Relaxed point defects in ZrO2 (Pca21)

Each is one defect in a periodic cell, named by the atoms that it adds and removes. Nearby atoms may have rearranged, and its site needn't be the most stable one. Unless it was free, the lattice is the bulk crystal's, which may come from another functional.

Ni in place of one Zr atom (NiO64Zr31, atomic moments summing to 1.8 μB), loosely relaxed in r2SCAN:
96
Lattice="10.5737 0 0 5.2868 -10.1458 0 5.2868 0 -10.1966" pbc="T T T"
Zr 13.374 -6.253 -10.167
Zr 18.608 -6.273 -10.119
Ni 10.932 -8.863 -9.956
O 20.006 -9.86 -9.051
O 6.693 -0.06 -8.98
O 14.647 -9.95 -8.946
O 12.005 -5.243 -8.893
O 17.282 -5.235 -8.894
O 9.358 -4.855 -8.903
O 14.644 -4.866 -8.903
O 12.024 -0.16 -8.943
O 16.589 -7.919 -8.409
O 11.292 -2.859 -8.409
O 6.012 -2.829 -8.406
O 8.611 -2.139 -8.372
O 13.932 -2.125 -8.374
O 8.629 -7.2 -8.315
O 13.942 -7.236 -8.349
O 11.285 -7.919 -8.201
Zr 18.366 -8.939 -7.687
Zr 10.421 -1.166 -7.675
Zr 5.133 -1.115 -7.729
Zr 13.074 -8.924 -7.642
Zr 10.409 -6.207 -7.593
Zr 15.706 -6.245 -7.626
Zr 7.772 -3.853 -7.637
Zr 13.063 -3.848 -7.636
O 9.172 -9.932 -6.427
O 14.463 -9.943 -6.401
O 6.492 -5.235 -6.355
O 14.423 -4.872 -6.352
O 6.531 -0.191 -6.412
O 11.815 -0.179 -6.403
O 11.794 -5.23 -6.335
O 9.133 -4.871 -6.343
O 4.583 -2.168 -5.861
O 9.876 -2.191 -5.87
O 12.541 -7.968 -5.768
O 7.229 -7.948 -5.85
O 15.163 -7.251 -5.81
O 9.874 -7.236 -5.759
O 7.218 -2.877 -5.824
O 12.501 -2.861 -5.834
Zr 10.743 -8.963 -5.121
Zr 16.036 -8.971 -5.129
Zr 8.086 -6.269 -5.083
Zr 13.387 -6.25 -5.074
Zr 5.436 -3.851 -5.104
Zr 10.732 -3.86 -5.058
Zr 8.113 -1.18 -5.133
Zr 13.395 -1.168 -5.134
O 14.647 -9.96 -3.876
O 6.702 -0.217 -3.853
O 9.344 -9.961 -3.847
O 6.711 -5.264 -3.802
O 12.018 -5.267 -3.791
O 9.364 -4.914 -3.806
O 14.661 -4.893 -3.802
O 11.997 -0.189 -3.849
O 8.665 -2.245 -3.355
O 5.995 -7.965 -3.289
O 11.259 -7.973 -3.272
O 5.997 -2.891 -3.274
O 3.351 -2.221 -3.316
O 8.592 -7.274 -3.221
O 13.953 -7.275 -3.221
O 11.296 -2.9 -3.248
Zr 13.044 -8.999 -2.592
Zr 5.162 -6.269 -2.595
Zr 7.782 -3.88 -2.557
Zr 5.103 -1.192 -2.578
Zr 7.712 -9.004 -2.518
Zr 10.393 -6.282 -2.549
Zr 13.061 -3.905 -2.523
Zr 10.408 -1.152 -2.533
O 14.277 -10.13 -1.428
O 9.131 -9.981 -1.287
O 9.12 -4.906 -1.257
O 1.233 -0.249 -1.294
O 6.431 -0.184 -1.283
O 6.478 -5.321 -1.237
O 11.76 -5.288 -1.247
O 3.864 -5.069 -1.241
O 7.206 -2.89 -0.751
O 4.532 -2.249 -0.775
O 12.556 -7.96 -0.732
O 9.824 -7.292 -0.724
O 1.955 -2.93 -0.713
O 9.852 -2.231 -0.746
O 7.175 -8.024 -0.594
O 4.684 -7.554 -0.581
Zr 10.727 -8.974 -0.016
Zr 5.443 -3.891 -0.005
Zr 10.726 -3.887 -0.012
Zr 2.767 -1.174 -0.041
Zr 8.09 -1.172 -0.048

Ni in place of one Zr atom (NiO64Zr31, charge +2), loosely relaxed in r2SCAN:
96
Lattice="10.5737 0 0 5.2868 -10.1458 0 5.2868 0 -10.1966" pbc="T T T"
Zr 16.022 -8.939 -10.193
Zr 13.425 -6.105 -10.158
Zr 18.522 -6.206 -10.108
Ni 11.075 -9.138 -9.818
O 20.147 -9.981 -9.058
O 14.706 -9.959 -8.926
O 11.968 -5.268 -8.891
O 17.253 -5.212 -8.883
O 9.331 -4.859 -8.905
O 14.609 -4.852 -8.914
O 6.792 -0.18 -8.87
O 12.086 -0.114 -8.91
O 8.696 -7.27 -8.459
O 16.607 -7.866 -8.436
O 13.917 -7.255 -8.416
O 6.008 -2.858 -8.384
O 11.291 -2.855 -8.434
O 8.634 -2.151 -8.377
O 11.253 -8.08 -8.274
O 13.925 -2.137 -8.341
Zr 18.376 -8.911 -7.653
Zr 13.133 -8.926 -7.578
Zr 10.396 -6.246 -7.634
Zr 15.682 -6.24 -7.617
Zr 7.78 -3.846 -7.617
Zr 13.025 -3.842 -7.618
Zr 5.146 -1.19 -7.639
Zr 10.448 -1.178 -7.648
O 9.15 -9.953 -6.42
O 14.461 -9.965 -6.371
O 6.485 -5.246 -6.361
O 9.131 -4.911 -6.367
O 14.409 -4.877 -6.36
O 6.532 -0.186 -6.362
O 11.799 -0.177 -6.357
O 11.765 -5.24 -6.344
O 7.201 -7.934 -5.886
O 15.117 -7.279 -5.857
O 9.848 -2.216 -5.879
O 12.494 -7.927 -5.83
O 9.831 -7.282 -5.848
O 7.205 -2.874 -5.824
O 12.478 -2.863 -5.831
O 4.558 -2.171 -5.814
Zr 10.731 -8.967 -5.12
Zr 16.015 -8.963 -5.11
Zr 8.077 -6.265 -5.103
Zr 13.36 -6.231 -5.076
Zr 5.436 -3.859 -5.109
Zr 10.712 -3.867 -5.056
Zr 8.101 -1.18 -5.1
Zr 13.368 -1.18 -5.117
O 14.642 -9.954 -3.856
O 9.316 -9.942 -3.84
O 12.002 -5.262 -3.789
O 6.693 -5.247 -3.83
O 9.343 -4.923 -3.818
O 14.639 -4.866 -3.817
O 6.688 -0.204 -3.822
O 11.985 -0.208 -3.777
O 6.043 -7.932 -3.345
O 11.261 -7.943 -3.304
O 8.601 -7.283 -3.261
O 13.989 -7.278 -3.26
O 5.993 -2.878 -3.275
O 3.335 -2.2 -3.289
O 8.671 -2.227 -3.336
O 11.285 -2.891 -3.24
Zr 5.177 -6.231 -2.656
Zr 7.745 -9.006 -2.601
Zr 13.039 -8.972 -2.575
Zr 10.386 -6.272 -2.558
Zr 7.769 -3.863 -2.568
Zr 5.104 -1.186 -2.572
Zr 13.041 -3.891 -2.537
Zr 10.367 -1.14 -2.5
O 14.235 -10.124 -1.406
O 9.053 -9.958 -1.268
O 6.527 -5.292 -1.277
O 9.157 -4.847 -1.268
O 6.385 -0.164 -1.251
O 11.739 -5.268 -1.238
O 3.879 -5.147 -1.245
O 1.126 -0.112 -1.143
O 12.566 -7.917 -0.754
O 9.699 -7.317 -0.758
O 4.532 -2.266 -0.783
O 5.39 -7.64 -0.683
O 1.943 -2.907 -0.724
O 7.206 -2.892 -0.743
O 9.849 -2.206 -0.732
O 6.842 -7.854 -0.618
Zr 5.442 -3.916 -0.015
Zr 10.721 -3.846 -0.012
Zr 2.83 -1.22 -0.013
Zr 8.079 -1.182 -0.026

Ni in place of one Zr atom (NiO64Zr31, charge -4), loosely relaxed in r2SCAN:
96
Lattice="10.5737 0 0 5.2868 -10.1458 0 5.2868 0 -10.1966" pbc="T T T"
Zr 10.718 -3.856 -10.192
Zr 16.02 -3.927 -10.188
Zr 13.321 -6.334 -10.11
Ni 11.411 -7.959 -9.758
O 14.597 -9.964 -8.973
O 11.923 -0.222 -8.971
O 19.796 -10.011 -8.903
O 17.277 -5.295 -8.91
O 11.994 -5.207 -8.864
O 9.34 -4.872 -8.925
O 14.643 -4.906 -8.898
O 6.727 -0.371 -8.839
O 16.549 -7.999 -8.361
O 8.661 -2.236 -8.37
O 13.939 -2.248 -8.378
O 8.597 -7.217 -8.316
O 13.927 -7.235 -8.261
O 5.972 -2.935 -8.341
O 11.293 -2.878 -8.349
O 11.149 -8.082 -7.932
Zr 12.967 -8.985 -7.705
Zr 18.376 -9.005 -7.732
Zr 15.715 -6.274 -7.651
Zr 7.746 -3.899 -7.667
Zr 10.377 -1.184 -7.703
Zr 5.119 -1.124 -7.732
Zr 10.399 -6.252 -7.627
Zr 13.074 -3.897 -7.627
O 14.452 -9.981 -6.428
O 9.18 -9.945 -6.372
O 9.147 -4.886 -6.363
O 11.839 -0.231 -6.45
O 6.504 -5.279 -6.346
O 11.801 -5.282 -6.327
O 14.45 -4.89 -6.344
O 6.509 -0.224 -6.336
O 7.256 -7.987 -5.859
O 15.18 -7.262 -5.817
O 7.238 -2.903 -5.814
O 12.523 -2.909 -5.786
O 4.587 -2.208 -5.829
O 9.891 -2.198 -5.832
O 12.575 -8.014 -5.686
O 9.889 -7.217 -5.735
Zr 16.037 -9.001 -5.195
Zr 10.759 -8.95 -5.117
Zr 8.094 -6.292 -5.087
Zr 13.413 -6.279 -5.069
Zr 5.456 -3.899 -5.08
Zr 10.739 -3.892 -5.07
Zr 8.107 -1.188 -5.119
Zr 13.411 -1.193 -5.135
O 9.366 -9.992 -3.854
O 14.655 -9.959 -3.882
O 11.972 -0.212 -3.925
O 12.019 -5.276 -3.796
O 6.766 -5.249 -3.793
O 9.38 -4.909 -3.809
O 14.687 -4.927 -3.791
O 6.724 -0.208 -3.815
O 5.983 -7.964 -3.434
O 8.666 -7.304 -3.318
O 5.989 -2.875 -3.272
O 3.344 -2.21 -3.284
O 8.649 -2.234 -3.33
O 11.26 -7.986 -3.227
O 13.925 -7.266 -3.236
O 11.27 -2.903 -3.24
Zr 7.701 -9.006 -2.602
Zr 13.071 -8.986 -2.551
Zr 5.12 -1.176 -2.558
Zr 5.172 -6.361 -2.454
Zr 10.384 -6.283 -2.531
Zr 7.78 -3.889 -2.52
Zr 13.056 -3.903 -2.527
Zr 10.418 -1.143 -2.51
O 14.308 -10.132 -1.412
O 1.367 -0.342 -1.404
O 9.159 -9.902 -1.304
O 11.794 -5.302 -1.265
O 9.135 -4.896 -1.267
O 3.859 -4.842 -1.259
O 6.456 -0.183 -1.288
O 6.467 -5.18 -1.243
O 7.181 -7.766 -1.1
O 12.508 -7.998 -0.698
O 9.858 -7.253 -0.673
O 4.55 -7.225 -0.735
O 1.947 -2.946 -0.673
O 7.207 -2.849 -0.727
O 4.56 -2.161 -0.73
O 9.879 -2.234 -0.716
Zr 10.71 -8.979 -0.034
Zr 13.447 -6.306 -0.014
Zr 2.732 -1.132 -0.047
Zr 8.12 -1.147 -0.007

Ni in place of one Zr atom (NiO64Zr31, charge -3, atomic moments summing to 1 μB), loosely relaxed in r2SCAN:
96
Lattice="10.5737 0 0 5.2868 -10.1458 0 5.2868 0 -10.1966" pbc="T T T"
Zr 16.027 -3.91 -10.188
Ni 10.922 -7.999 -9.806
O 11.942 -0.222 -8.95
O 14.622 -9.974 -8.942
O 19.825 -9.99 -8.913
O 17.282 -5.294 -8.917
O 12.008 -5.243 -8.892
O 9.346 -4.88 -8.941
O 14.645 -4.914 -8.916
O 6.768 -0.298 -8.831
O 16.559 -7.986 -8.367
O 8.633 -7.252 -8.367
O 13.897 -7.294 -8.387
O 5.985 -2.909 -8.355
O 11.296 -2.895 -8.371
O 8.671 -2.237 -8.371
O 13.95 -2.241 -8.391
O 11.254 -8.06 -7.946
Zr 18.373 -9.009 -7.723
Zr 15.698 -6.281 -7.667
Zr 7.751 -3.899 -7.671
Zr 10.399 -1.197 -7.688
Zr 5.125 -1.105 -7.733
Zr 13.035 -9.015 -7.64
Zr 10.404 -6.253 -7.63
Zr 13.076 -3.885 -7.642
O 14.457 -9.989 -6.394
O 9.178 -9.939 -6.372
O 6.493 -5.277 -6.37
O 9.142 -4.897 -6.378
O 14.443 -4.895 -6.377
O 11.823 -0.215 -6.418
O 11.798 -5.268 -6.345
O 6.515 -0.238 -6.323
O 7.25 -7.968 -5.858
O 15.163 -7.272 -5.851
O 7.24 -2.905 -5.82
O 12.52 -2.892 -5.805
O 4.581 -2.196 -5.844
O 9.882 -2.202 -5.838
O 12.585 -8.023 -5.689
O 9.882 -7.224 -5.735
Zr 16.051 -8.982 -5.153
Zr 10.761 -8.955 -5.113
Zr 8.086 -6.286 -5.086
Zr 13.386 -6.266 -5.099
Zr 5.452 -3.879 -5.115
Zr 10.734 -3.884 -5.077
Zr 8.104 -1.192 -5.092
Zr 13.408 -1.172 -5.119
O 14.669 -9.948 -3.866
O 11.996 -0.168 -3.885
O 9.368 -9.969 -3.832
O 12.005 -5.26 -3.812
O 6.735 -5.237 -3.821
O 9.366 -4.896 -3.817
O 14.65 -4.886 -3.834
O 6.735 -0.193 -3.798
O 6.005 -7.931 -3.368
O 8.628 -7.271 -3.257
O 13.908 -7.249 -3.3
O 5.986 -2.866 -3.289
O 11.276 -2.881 -3.26
O 3.345 -2.191 -3.285
O 8.652 -2.231 -3.323
O 11.26 -7.97 -3.244
Zr 5.113 -6.284 -2.553
Zr 5.127 -1.162 -2.555
Zr 7.696 -8.983 -2.521
Zr 13.081 -8.962 -2.539
Zr 10.394 -6.277 -2.549
Zr 7.767 -3.878 -2.55
Zr 13.043 -3.88 -2.541
Zr 10.42 -1.13 -2.499
O 14.301 -10.133 -1.404
O 1.367 -0.356 -1.377
O 9.164 -9.911 -1.276
O 11.788 -5.284 -1.275
O 6.474 -5.236 -1.267
O 9.127 -4.886 -1.273
O 3.859 -4.845 -1.284
O 6.453 -0.173 -1.271
O 4.47 -7.27 -0.892
O 7.203 -7.896 -0.799
O 12.487 -7.973 -0.711
O 9.865 -7.243 -0.709
O 1.954 -2.944 -0.679
O 7.207 -2.868 -0.74
O 4.565 -2.173 -0.738
O 9.878 -2.232 -0.72
Zr 10.712 -8.966 -0.021
Zr 8.057 -6.269 -0.005
Zr 13.419 -6.28 -0.037
Zr 5.433 -3.865 -0.016
Zr 2.751 -1.146 -0.028
Zr 8.114 -1.15 -0.006

Ni in place of one Zr atom (NiO64Zr31, charge -1, atomic moments summing to 2.8 μB), loosely relaxed in r2SCAN:
96
Lattice="10.5737 0 0 5.2868 -10.1458 0 5.2868 0 -10.1966" pbc="T T T"
Zr 13.368 -6.278 -10.192
Zr 18.647 -6.277 -10.16
Ni 10.851 -8.752 -9.967
O 19.929 -9.892 -8.997
O 14.634 -9.955 -8.945
O 11.998 -5.258 -8.905
O 17.281 -5.258 -8.903
O 9.354 -4.862 -8.913
O 14.643 -4.88 -8.905
O 11.989 -0.188 -8.949
O 6.699 -0.126 -8.946
O 16.574 -7.951 -8.383
O 13.928 -7.256 -8.356
O 5.998 -2.855 -8.384
O 11.286 -2.88 -8.388
O 8.624 -2.165 -8.358
O 13.929 -2.16 -8.371
O 8.62 -7.207 -8.315
O 11.27 -7.934 -8.227
Zr 13.052 -8.962 -7.662
Zr 18.368 -8.966 -7.704
Zr 10.412 -1.176 -7.682
Zr 5.125 -1.113 -7.733
Zr 15.701 -6.257 -7.64
Zr 10.399 -6.217 -7.612
Zr 7.76 -3.868 -7.648
Zr 13.063 -3.87 -7.648
O 14.456 -9.952 -6.402
O 9.171 -9.936 -6.404
O 6.49 -5.248 -6.358
O 9.135 -4.873 -6.353
O 14.423 -4.88 -6.357
O 6.519 -0.195 -6.392
O 11.817 -0.189 -6.412
O 11.79 -5.243 -6.345
O 7.236 -7.957 -5.84
O 12.537 -7.972 -5.776
O 15.162 -7.253 -5.81
O 9.88 -7.236 -5.764
O 7.224 -2.886 -5.817
O 12.511 -2.874 -5.824
O 4.586 -2.175 -5.848
O 9.881 -2.185 -5.849
Zr 10.744 -8.963 -5.114
Zr 16.042 -8.975 -5.139
Zr 8.086 -6.271 -5.086
Zr 13.386 -6.257 -5.082
Zr 5.439 -3.865 -5.102
Zr 10.736 -3.866 -5.068
Zr 8.108 -1.182 -5.124
Zr 13.396 -1.172 -5.128
O 14.648 -9.953 -3.872
O 11.992 -0.178 -3.866
O 9.349 -9.964 -3.839
O 6.718 -5.262 -3.804
O 12.013 -5.264 -3.801
O 9.366 -4.904 -3.811
O 14.659 -4.898 -3.806
O 6.709 -0.209 -3.841
O 5.991 -7.96 -3.296
O 11.268 -7.972 -3.265
O 5.99 -2.89 -3.27
O 3.349 -2.208 -3.299
O 8.654 -2.231 -3.337
O 8.614 -7.27 -3.237
O 13.936 -7.264 -3.224
O 11.288 -2.894 -3.249
Zr 13.06 -8.998 -2.573
Zr 5.146 -6.278 -2.561
Zr 7.78 -3.878 -2.553
Zr 5.113 -1.184 -2.567
Zr 7.715 -8.989 -2.512
Zr 10.399 -6.277 -2.549
Zr 13.058 -3.895 -2.527
Zr 10.415 -1.146 -2.528
O 14.321 -10.103 -1.401
O 9.159 -9.954 -1.282
O 11.78 -5.285 -1.259
O 3.865 -4.973 -1.255
O 9.128 -4.902 -1.264
O 1.292 -0.294 -1.332
O 6.46 -0.184 -1.286
O 6.483 -5.293 -1.249
O 4.549 -2.212 -0.751
O 7.215 -7.985 -0.673
O 12.549 -7.975 -0.715
O 9.871 -7.264 -0.711
O 1.961 -2.937 -0.692
O 7.213 -2.886 -0.739
O 9.865 -2.227 -0.734
O 4.619 -7.384 -0.62
Zr 10.727 -8.973 -0.019
Zr 5.446 -3.882 -0.011
Zr 10.732 -3.896 -0.004
Zr 2.758 -1.155 -0.032
Zr 8.108 -1.16 -0.031

Ni in place of one Zr atom (NiO64Zr31, charge +1, atomic moments summing to 0.8 μB), loosely relaxed in r2SCAN:
96
Lattice="10.5737 0 0 5.2868 -10.1458 0 5.2868 0 -10.1966" pbc="T T T"
Zr 16.02 -8.96 -10.195
Zr 13.39 -6.227 -10.157
Zr 18.6 -6.261 -10.11
Ni 11.046 -8.978 -9.941
O 20.095 -9.905 -9.074
O 6.749 -0.081 -8.955
O 14.686 -9.956 -8.929
O 12.007 -5.246 -8.886
O 17.29 -5.224 -8.896
O 9.37 -4.865 -8.895
O 14.647 -4.865 -8.903
O 12.063 -0.139 -8.918
O 11.265 -7.959 -8.359
O 16.6 -7.903 -8.412
O 6.032 -2.822 -8.424
O 11.303 -2.849 -8.422
O 8.633 -2.147 -8.382
O 13.941 -2.13 -8.369
O 8.646 -7.212 -8.337
O 13.945 -7.233 -8.348
Zr 18.375 -8.921 -7.661
Zr 10.45 -1.17 -7.652
Zr 5.137 -1.146 -7.7
Zr 13.113 -8.921 -7.627
Zr 10.412 -6.22 -7.601
Zr 15.709 -6.24 -7.621
Zr 7.777 -3.859 -7.626
Zr 13.059 -3.844 -7.628
O 9.164 -9.941 -6.425
O 14.46 -9.943 -6.389
O 6.494 -5.232 -6.355
O 9.136 -4.884 -6.35
O 14.421 -4.872 -6.351
O 6.533 -0.179 -6.413
O 11.809 -0.171 -6.361
O 11.783 -5.223 -6.341
O 7.219 -7.941 -5.853
O 12.493 -7.926 -5.853
O 4.573 -2.167 -5.85
O 9.863 -2.195 -5.877
O 9.859 -7.259 -5.802
O 15.147 -7.263 -5.82
O 7.209 -2.869 -5.835
O 12.492 -2.852 -5.837
Zr 10.731 -8.971 -5.117
Zr 16.029 -8.961 -5.103
Zr 8.085 -6.264 -5.086
Zr 13.376 -6.243 -5.086
Zr 10.726 -3.856 -5.06
Zr 5.434 -3.848 -5.099
Zr 8.105 -1.178 -5.127
Zr 13.385 -1.168 -5.111
O 14.643 -9.96 -3.869
O 6.695 -0.211 -3.851
O 9.337 -9.952 -3.837
O 6.705 -5.257 -3.809
O 12.01 -5.265 -3.798
O 9.359 -4.916 -3.81
O 14.648 -4.886 -3.809
O 11.999 -0.207 -3.768
O 8.664 -2.243 -3.357
O 11.264 -7.956 -3.299
O 6.01 -7.943 -3.303
O 13.955 -7.283 -3.252
O 5.998 -2.887 -3.274
O 11.289 -2.895 -3.256
O 3.354 -2.227 -3.318
O 8.596 -7.271 -3.229
Zr 13.032 -8.993 -2.59
Zr 5.154 -6.258 -2.625
Zr 10.399 -6.274 -2.55
Zr 7.779 -3.88 -2.559
Zr 5.095 -1.192 -2.572
Zr 7.717 -8.97 -2.507
Zr 13.051 -3.906 -2.539
Zr 10.369 -1.156 -2.521
O 8.938 -0.001 -1.429
O 9.069 -10.018 -1.277
O 9.126 -4.902 -1.259
O 6.392 -0.174 -1.266
O 6.48 -5.343 -1.24
O 11.763 -5.27 -1.246
O 3.865 -5.085 -1.239
O 1.054 -0.064 -1.194
O 1.921 -2.869 -0.763
O 7.203 -2.9 -0.753
O 4.53 -2.269 -0.772
O 9.837 -2.237 -0.753
O 12.577 -7.947 -0.741
O 9.82 -7.302 -0.738
O 7.206 -8.027 -0.55
O 4.744 -7.643 -0.614
Zr 5.452 -3.905 -0.006
Zr 10.719 -3.881 -0.016
Zr 2.803 -1.214 -0.006
Zr 8.08 -1.185 -0.036

Ni in place of one Zr atom (NiO128Zr63, charge -2, atomic moments summing to 1.9 μB), relaxed in r2SCAN:
192
Lattice="0 10.1458 10.1966 0 10.1458 -10.1966 -10.5737 10.1458 0" pbc="T T T"
O -1.243 10.38 -8.969
O -3.871 15.033 -8.924
O -6.507 15.409 -8.924
O -9.151 20.121 -8.925
O -1.959 13.072 -8.316
O -7.229 18.108 -8.35
Zr -0.163 9.027 -7.724
Zr -2.783 11.318 -7.695
Zr -5.447 14.035 -7.66
Zr -8.1 16.415 -7.647
O -1.407 10.346 -6.391
O -4.074 15.028 -6.374
O -6.719 15.398 -6.371
O -9.348 20.09 -6.375
O -0.703 7.96 -5.83
O -3.337 12.325 -5.813
O -5.986 13.024 -5.824
O -0.694 13.056 -5.765
O -8.632 17.395 -5.805
O -3.361 17.412 -5.842
O -5.995 18.1 -5.824
O -8.605 22.457 -5.761
Zr -2.459 8.961 -5.125
Zr -5.114 11.324 -5.111
Zr -7.772 14.028 -5.09
Zr -2.484 14.028 -5.099
Zr -10.423 16.405 -5.091
Zr -5.124 16.4 -5.108
Zr -7.772 19.106 -5.114
Zr -10.398 21.479 -5.12
O -1.209 5.238 -3.805
O -3.851 9.951 -3.833
O -6.495 10.319 -3.83
O -1.214 10.335 -3.838
O -9.13 15.038 -3.817
O -3.855 15.035 -3.822
O -6.494 15.404 -3.822
O -1.208 15.395 -3.813
O -9.151 20.1 -3.827
O -3.862 20.092 -3.829
O -6.509 20.48 -3.826
O -9.141 25.178 -3.808
O -1.932 7.95 -3.286
O -4.576 12.328 -3.277
O -7.217 13.021 -3.269
O -1.945 13.032 -3.255
O -9.869 17.411 -3.27
O -4.584 17.407 -3.28
O -7.232 18.1 -3.279
O -1.923 18.065 -3.333
O -9.879 22.469 -3.257
O -7.232 23.181 -3.262
Zr -2.796 6.244 -2.557
Zr -5.446 8.961 -2.56
Zr -0.165 8.963 -2.567
Zr -2.805 11.323 -2.567
Zr -5.457 14.025 -2.557
Zr -0.163 14.033 -2.553
Zr -8.094 16.393 -2.558
Zr -2.799 16.412 -2.554
Zr -5.459 19.104 -2.562
Zr -8.099 21.476 -2.563
Zr -0.171 3.817 -2.482
Zr -8.139 11.314 -2.509
O -1.538 20.343 -1.383
O -1.432 5.269 -1.26
O -4.056 9.952 -1.282
O -1.426 10.332 -1.286
O -6.669 10.355 -1.275
O -9.359 15.045 -1.27
O -4.076 15.025 -1.271
O -6.72 15.398 -1.276
O -1.432 15.396 -1.27
O -9.367 20.104 -1.282
O -4.132 20.114 -1.276
O -6.74 20.473 -1.277
O -9.361 25.163 -1.265
O -0.724 2.876 -0.698
O -3.354 7.265 -0.736
O -5.998 7.954 -0.74
O -0.711 7.958 -0.732
O -8.651 12.34 -0.73
O -3.348 12.331 -0.73
O -5.984 13.035 -0.717
O -0.711 13.027 -0.721
O -8.649 17.413 -0.732
O -3.361 17.413 -0.741
O -6.009 18.092 -0.732
O -0.706 18.072 -0.723
O -8.639 22.479 -0.724
O -3.373 22.465 -0.724
O -6.006 23.174 -0.734
O -8.608 27.504 -0.683
Zr -2.441 3.841 -0.001
Zr -5.125 6.253 -0.015
Zr -7.797 8.995 -0.027
Zr -2.484 8.96 -0.017
Zr -5.123 11.325 -0.016
Zr -7.787 14.005 -0.012
Zr -2.486 14.034 -0.009
Zr -10.419 16.396 -0.009
Zr -5.124 16.399 -0.012
Zr -7.777 19.101 -0.013
Zr -2.472 19.137 -0.017
Zr -10.414 21.476 -0.017
Zr -5.143 21.477 -0.01
Zr -7.771 24.187 -0.009
Zr -10.405 26.553 0.005
Ni -10.304 11.496 0.237
O -1.22 5.278 1.283
O -3.862 9.96 1.267
O -6.503 10.332 1.268
O -1.221 10.333 1.259
O -9.151 15.027 1.28
O -3.855 15.036 1.275
O -6.5 15.413 1.28
O -1.218 15.406 1.283
O -9.153 20.104 1.26
O -3.885 20.096 1.264
O -6.516 20.474 1.271
O -9.145 25.168 1.291
O -4.58 7.268 1.81
O -1.94 7.954 1.81
O -4.58 12.34 1.821
O -7.217 13.03 1.824
O -1.938 13.026 1.817
O -9.86 17.411 1.814
O -4.577 17.407 1.823
O -7.224 18.1 1.821
O -1.929 18.115 1.828
O -9.869 22.48 1.814
O -4.581 22.477 1.821
O -7.216 23.169 1.809
O -9.868 27.563 1.83
O -9.86 12.35 2.003
Zr -2.811 6.246 2.532
Zr -5.458 8.96 2.536
Zr -0.166 8.96 2.524
Zr -8.102 11.325 2.534
Zr -2.811 11.33 2.537
Zr -5.451 14.04 2.54
Zr -0.162 14.036 2.546
Zr -8.093 16.398 2.543
Zr -2.797 16.414 2.542
Zr -5.446 19.109 2.534
Zr -8.093 21.475 2.528
Zr -0.169 3.902 2.567
O -1.437 5.274 3.841
O -4.073 9.962 3.816
O -6.709 10.332 3.823
O -1.426 10.326 3.799
O -9.355 15.041 3.843
O -4.071 15.036 3.823
O -6.714 15.408 3.826
O -1.432 15.407 3.833
O -9.352 20.103 3.796
O -4.054 20.099 3.81
O -6.707 20.482 3.816
O -9.373 25.18 3.835
O -0.701 7.954 4.345
O -8.636 22.491 4.339
O -3.351 12.334 4.367
O -5.988 13.035 4.374
O -0.716 13.022 4.354
O -8.634 17.415 4.374
O -3.348 17.41 4.371
O -5.987 18.102 4.365
Zr -2.474 8.955 5.084
Zr -5.126 11.329 5.087
Zr -7.766 14.038 5.103
Zr -2.473 14.031 5.099
Zr -10.412 16.419 5.118
Zr -5.122 16.404 5.092
Zr -7.764 19.118 5.09
Zr -10.408 21.466 5.069
O -1.212 10.336 6.333
O -9.152 20.125 6.329
O -3.856 15.031 6.369
O -6.496 15.404 6.374
O -4.598 12.334 6.909
O -1.947 13.017 6.918
O -9.861 17.412 6.938
O -4.575 17.403 6.918
O -7.217 18.096 6.911
O -9.859 22.487 6.876
Zr -2.803 11.308 7.647
Zr -5.443 14.033 7.64
Zr -0.153 9.01 7.682
Zr -8.097 16.414 7.657
O -4.069 15.029 8.914
O -6.709 15.398 8.921
O -9.244 19.98 8.852
